Relaxed crystal structures

DyIrSn (P-62m), relaxed in r2SCAN:
{"group": "P-62m", "cell": {"a": 7.47, "c": 3.894}, "sites": [["Dy", "3g", 0.594, 0, 0.5], ["Sn", "3f", 0.2603, 0, 0], ["Ir", "1b", 0, 0, 0.5], ["Ir", "2c", "1/3", "2/3", 0]]}

DyPtSn (P-62m), relaxed in r2SCAN:
{"group": "P-62m", "cell": {"a": 7.47, "c": 4.001}, "sites": [["Dy", "3g", 0.5947, 0, 0.5], ["Sn", "3f", 0.2589, 0, 0], ["Pt", "1b", 0, 0, 0.5], ["Pt", "2c", "1/3", "2/3", 0]]}

DyNiSn (Pnma), relaxed in r2SCAN:
{"group": "Pnma", "cell": {"a": 7.114, "b": 4.442, "c": 7.618}, "sites": [["Dy", "4c", 0.0142, 0.25, 0.7023], ["Ni", "4c", 0.3006, 0.25, 0.415], ["Sn", "4c", 0.1895, 0.25, 0.0871]]}

DyAuSn (F-43m), relaxed in r2SCAN:
{"group": "F-43m", "cell": {"a": 6.677}, "sites": [["Dy", "4a", 0, 0, 0], ["Sn", "4b", 0.5, 0.5, 0.5], ["Au", "4c", 0.25, 0.25, 0.25]]}

Dy4Ir7Sn6 (Im-3m), relaxed in r2SCAN:
{"group": "Im-3m", "cell": {"a": 8.716}, "sites": [["Dy", "8c", 0.25, 0.25, 0.25], ["Ir", "2a", 0, 0, 0], ["Ir", "12d", 0.25, 0, 0.5], ["Sn", "12e", 0.3148, 0, 0]]}

Dy4Os7Sn6 (Im-3m), relaxed in r2SCAN:
{"group": "Im-3m", "cell": {"a": 8.705}, "sites": [["Dy", "8c", 0.25, 0.25, 0.25], ["Os", "2a", 0, 0, 0], ["Os", "12d", 0.25, 0, 0.5], ["Sn", "12e", 0.3098, 0, 0]]}

Dy4Rh7Sn6 (Im-3m), relaxed in r2SCAN:
{"group": "Im-3m", "cell": {"a": 8.72}, "sites": [["Dy", "8c", 0.25, 0.25, 0.25], ["Rh", "2a", 0, 0, 0], ["Rh", "12d", 0.25, 0, 0.5], ["Sn", "12e", 0.3171, 0, 0]]}

Dy4Ir7Sn6 (R-3m), relaxed in r2SCAN:
{"group": "R-3m", "cell": {"a": 4.622, "c": 56.726}, "sites": [["Dy", "6c", 0, 0, 0.0516], ["Dy", "6c", 0, 0, 0.4505], ["Sn", "6c", 0, 0, 0.3526], ["Sn", "6c", 0, 0, 0.2491], ["Sn", "6c", 0, 0, 0.1507], ["Ir", "3a", 0, 0, 0], ["Ir", "6c", 0, 0, 0.3048], ["Ir", "6c", 0, 0, 0.1006], ["Ir", "6c", 0, 0, 0.1975]]}

Dy4Ir7Sn6 (I4mm), relaxed in r2SCAN:
{"group": "I4mm", "cell": {"a": 8.8, "c": 8.937}, "sites": [["Dy", "8c", 0.2297, 0.2297, 0.25], ["Ir", "8d", 0.2441, 0, 0.4968], ["Ir", "4b", 0, 0.5, 0.2392], ["Ir", "2a", 0, 0, 0.3177], ["Sn", "8d", 0.331, 0, -0.0125], ["Sn", "2a", 0, 0, 0.0244], ["Sn", "2a", 0, 0, 0.6758]]}
